Relaxed structures from a DFT study of interstitial O in amorphous Ga2O3

They can include metastable forms and reference structures, such as a clean host or a free molecule. Learned potentials proposed many of the starting structures, and made any amorphous part.

A periodic cell (Ga72O109, charge -2), relaxed in HSE06:
181
Lattice="12.8193 0 0 0 12.8193 0 0 0 12.8193" pbc="T T T"
Ga 8.324 9.384 0.101
O 12.07 9.699 0.124
O 3.8 7.94 0.161
O 10.545 2.288 0.284
Ga 11.367 3.908 0.298
O 2.881 12.63 0.385
O 7.984 3.797 0.525
Ga 1.636 1.098 0.648
Ga 6.495 1.797 0.63
Ga 1.573 4.482 0.643
O 1.746 9.872 0.639
O 5.782 0.087 0.688
O 8.182 11.145 0.709
O 10.519 12.232 0.851
O 0.502 7.342 1.007
Ga 4.816 6.568 1.077
Ga 3.182 10.978 1.12
O 1.977 2.784 1.333
O 8.729 8.12 1.285
O 0.109 0.326 1.405
O 6.583 5.638 1.448
Ga 11.496 6.86 1.381
Ga 11.189 1.109 1.553
O 11.053 5.115 1.704
O 5.844 8.068 1.831
Ga 0.242 9.132 1.82
Ga 7.463 7.152 2.045
O 4.818 10.78 2.087
Ga 9.124 11.973 2.162
Ga 7.32 4.039 2.307
O 6.569 2.335 2.354
O 12.05 2.83 2.402
O 1.17 4.986 2.401
O 3.748 6.106 2.46
O 11.476 8.239 2.544
Ga 5.6 12.452 2.581
O 9.896 0.76 2.938
O 4.365 1.099 2.89
O 12.466 10.553 2.884
Ga 1.065 3.022 2.963
O 1.658 8.4 3.009
O 2.361 11.404 2.974
Ga 0.526 12.185 3.006
Ga 1.951 6.545 3.15
Ga 5.405 9.347 3.097
O 7.376 12.194 3.071
O 8.901 3.974 3.272
Ga 10.808 3.959 3.341
O 1.622 1.083 3.392
O 9.502 10.727 3.498
Ga 5.142 2.655 3.634
O 6.044 4.371 3.748
O 7.964 6.665 3.747
Ga 10.951 9.54 3.786
Ga 3.204 0.101 3.999
Ga 4.505 5.519 4.126
O 7.012 9.418 4.058
Ga 2.329 9.742 4.074
O 3.692 3.736 4.247
O 4.057 9.11 4.29
Ga 7.896 11.019 4.487
O 4.883 12.105 4.495
O 12.484 0.039 4.552
Ga 9.771 1.208 4.748
Ga 8.619 5.17 4.651
O 10.497 5.344 4.715
O 10.974 2.672 4.811
O 1.046 3.179 4.822
O 2.68 6.104 4.77
Ga 8.098 8.106 4.888
O 9.93 8.272 4.893
Ga 0.861 1.308 5.23
O 5.325 6.803 5.19
O 0.246 7.068 5.219
O 5.72 2.043 5.332
O 1.49 10.673 5.333
O 11.574 10.05 5.51
Ga 5.861 0.257 5.71
O 2.498 0.537 5.729
O 8.454 2.067 5.698
Ga 2.572 3.827 5.693
Ga 11.556 6.367 5.837
O 7.45 12.209 5.846
Ga 11.824 11.811 5.911
O 10.124 12.598 5.946
Ga 4.445 8.315 6.002
O 7.58 4.898 6.094
Ga 6.467 3.41 6.305
Ga 1.714 6.825 6.295
O 8.584 10.007 6.295
Ga 11.572 3.2 6.446
O 2.609 8.454 6.503
O 7.52 7.62 6.566
Ga 10.34 9.175 6.602
O 5.523 9.782 6.659
O 12.813 1.867 6.833
O 12.29 4.829 6.764
Ga 6.234 6.176 6.891
O 5.145 4.554 7.046
O 2.26 5.091 7.031
Ga 1.726 10.144 7.009
O 3.173 2.726 7.154
O 10.754 7.399 7.226
Ga 8.794 11.735 7.233
O 4.915 0.132 7.349
Ga 3.19 0.899 7.398
Ga 7.178 9.248 7.427
O 0.086 12.011 7.39
Ga 8.774 2.067 7.478
O 4.966 7.418 7.604
O 10.308 3.052 7.817
Ga 5.102 11.157 7.819
O 3.108 11.031 7.907
O 7.179 2.834 7.958
O 10.398 10.522 7.996
O 0.828 6.857 8.159
O 8.895 0.434 8.332
Ga 3.577 4.211 8.301
Ga 0.568 5.033 8.306
O 7.149 11.072 8.292
Ga 0.12 0.981 8.438
O 0.592 9.748 8.45
O 6.749 5.782 8.832
Ga 11.999 11.024 8.841
O 1.987 0.769 8.879
Ga 10.843 6.797 8.963
Ga 4.242 7.382 9.222
O 7.471 8.764 9.219
O 11.636 0.036 9.328
O 1.7 4.033 9.329
Ga 6.606 3.989 9.271
O 11.675 5.159 9.321
Ga 0.855 8.178 9.413
O 2.82 8.507 9.477
O 4.849 3.334 9.559
Ga 10.919 3.481 9.597
O 3.64 5.699 9.558
Ga 3.133 10.281 9.603
O 4.964 10.512 9.601
O 12.478 2.483 9.658
Ga 9.98 0.533 9.816
O 9.285 6.699 9.885
O 11.788 8.052 9.924
Ga 7.276 7.101 10.038
Ga 6.822 10.341 10.058
O 9.701 2.262 10.316
Ga 2.319 0.215 10.65
O 5.394 7.722 10.586
O 2.025 11.226 10.728
Ga 1.049 3.069 10.794
O 7.494 3.826 10.847
O 12.116 10.813 10.793
O 4.134 0.616 10.873
O 6.659 11.973 11.029
Ga 4.421 2.441 11.111
O 9.544 12.159 11.095
Ga 3.527 5.151 11.277
O 1.086 8.459 11.289
O 2.893 3.42 11.549
O 1.255 1.329 11.617
Ga 9.45 6.045 11.593
Ga 11.283 8.555 11.613
O 10.207 4.38 11.661
O 7.65 6.402 11.797
O 6.849 9.412 11.825
O 9.754 9.604 11.764
Ga 0.79 10.239 11.829
Ga 8.94 2.847 11.965
Ga 5.071 8.895 11.996
Ga 5.042 12.181 11.971
Ga 8.048 12.359 12.146
Ga 10.792 11.169 12.161
O 0.204 3.969 12.299
Ga 6.712 4.752 12.318
O 4.992 5.515 12.319
O 4.251 10.548 12.264
O 2.252 5.842 12.422
O 8.015 1.295 12.546
O 5.499 2.913 12.461
O 10.804 6.987 12.471
Ga 1.958 7.678 12.718
